Relaxed structures: In0.5625Al0.0625Ga0.375As/In0.25Ga0.75As0.75Sb0.25 on InP(001)

Each layer is strained to the substrate's lattice, and an alloy is one quasirandom cell.

A superlattice of the two layers (Al2As41Ga27In19Sb7), relaxed in r2SCAN:
96
Lattice="8.3226 0 0 0 8.3226 0 0 0 35.3128" pbc="T T T"
In 4.18 0.01 0.617
Al 4.207 4.153 0.596
In 8.303 0.016 0.824
In 8.271 4.156 0.802
As 2.227 4.167 2.064
As 6.085 4.083 2.205
As 6.183 0.093 2.339
As 2.137 8.312 2.259
In 2.119 2.146 3.722
Ga 6.19 2.14 3.716
In 2.126 6.169 3.742
In 6.197 6.198 3.756
As 8.211 2.19 5.143
As 4.265 2.181 5.227
As 0.003 6.136 5.275
As 4.157 6.142 5.362
In 4.194 0.04 6.725
In 8.281 0.039 6.687
Ga 4.196 4.121 6.726
Ga 8.282 4.122 6.679
As 2.071 4.056 8.019
As 6.248 4.157 8.131
As 2.077 0.105 8.215
As 6.237 8.318 8.324
Ga 2.092 2.137 9.557
Ga 6.231 2.13 9.574
In 2.1 6.187 9.58
Ga 6.233 6.185 9.593
As 0.004 2.112 10.877
As 4.159 2.2 10.959
As 8.221 6.226 11
As 4.273 6.129 11.082
In 4.202 0.045 12.481
In 8.274 0.053 12.48
Al 4.192 4.121 12.509
In 8.297 4.123 12.52
As 2.181 4.154 13.925
As 2.073 0 13.983
As 6.147 4.034 14.009
As 6.242 0.122 14.121
In 2.084 2.09 15.534
In 2.083 6.226 15.521
In 6.237 6.2 15.485
Ga 6.231 2.122 15.552
As 4.257 2.101 17.014
As 8.22 2.102 17.029
As 4.178 6.222 17.065
As 8.302 6.222 17.086
Ga 4.264 0.006 18.327
Ga 8.207 0.008 18.408
Ga 4.17 4.157 18.416
Ga 8.3 4.154 18.45
Sb 2.125 0.005 19.809
As 2.094 4.155 19.805
As 6.216 4.172 19.798
As 6.183 8.309 19.839
Ga 6.146 2.113 21.156
Ga 6.152 6.202 21.214
Ga 2.178 2.179 21.258
Ga 2.171 6.142 21.279
Sb 8.291 2.052 22.643
As 4.192 2.198 22.649
As 4.184 6.104 22.711
Sb 8.298 6.287 22.728
In 4.233 0.019 24.112
Ga 4.188 4.111 24.22
Ga 8.212 0.052 24.275
In 0.004 4.126 24.418
Sb 2.012 0.081 25.755
As 6.281 0.101 25.757
As 2.228 4.06 25.778
As 6.113 4.066 25.765
Ga 6.226 2.1 27.225
In 6.237 6.233 27.217
Ga 2.104 2.153 27.322
In 2.095 6.153 27.334
As 4.196 2.093 28.661
As 8.295 2.128 28.671
As 4.206 6.23 28.826
As 8.287 6.208 28.844
Ga 4.241 0.038 30.037
Ga 8.237 0.041 30.093
Ga 4.192 4.127 30.11
Ga 8.297 4.128 30.182
Sb 2.124 0.017 31.538
As 6.191 0.024 31.508
As 2.126 4.145 31.5
As 6.204 4.137 31.527
Ga 6.141 2.086 32.906
Ga 6.14 6.234 32.871
Ga 2.205 2.193 32.985
Ga 2.197 6.131 32.975
Sb 8.314 2.087 34.348
As 4.195 2.181 34.422
As 4.208 6.145 34.419
Sb 8.294 6.244 34.354
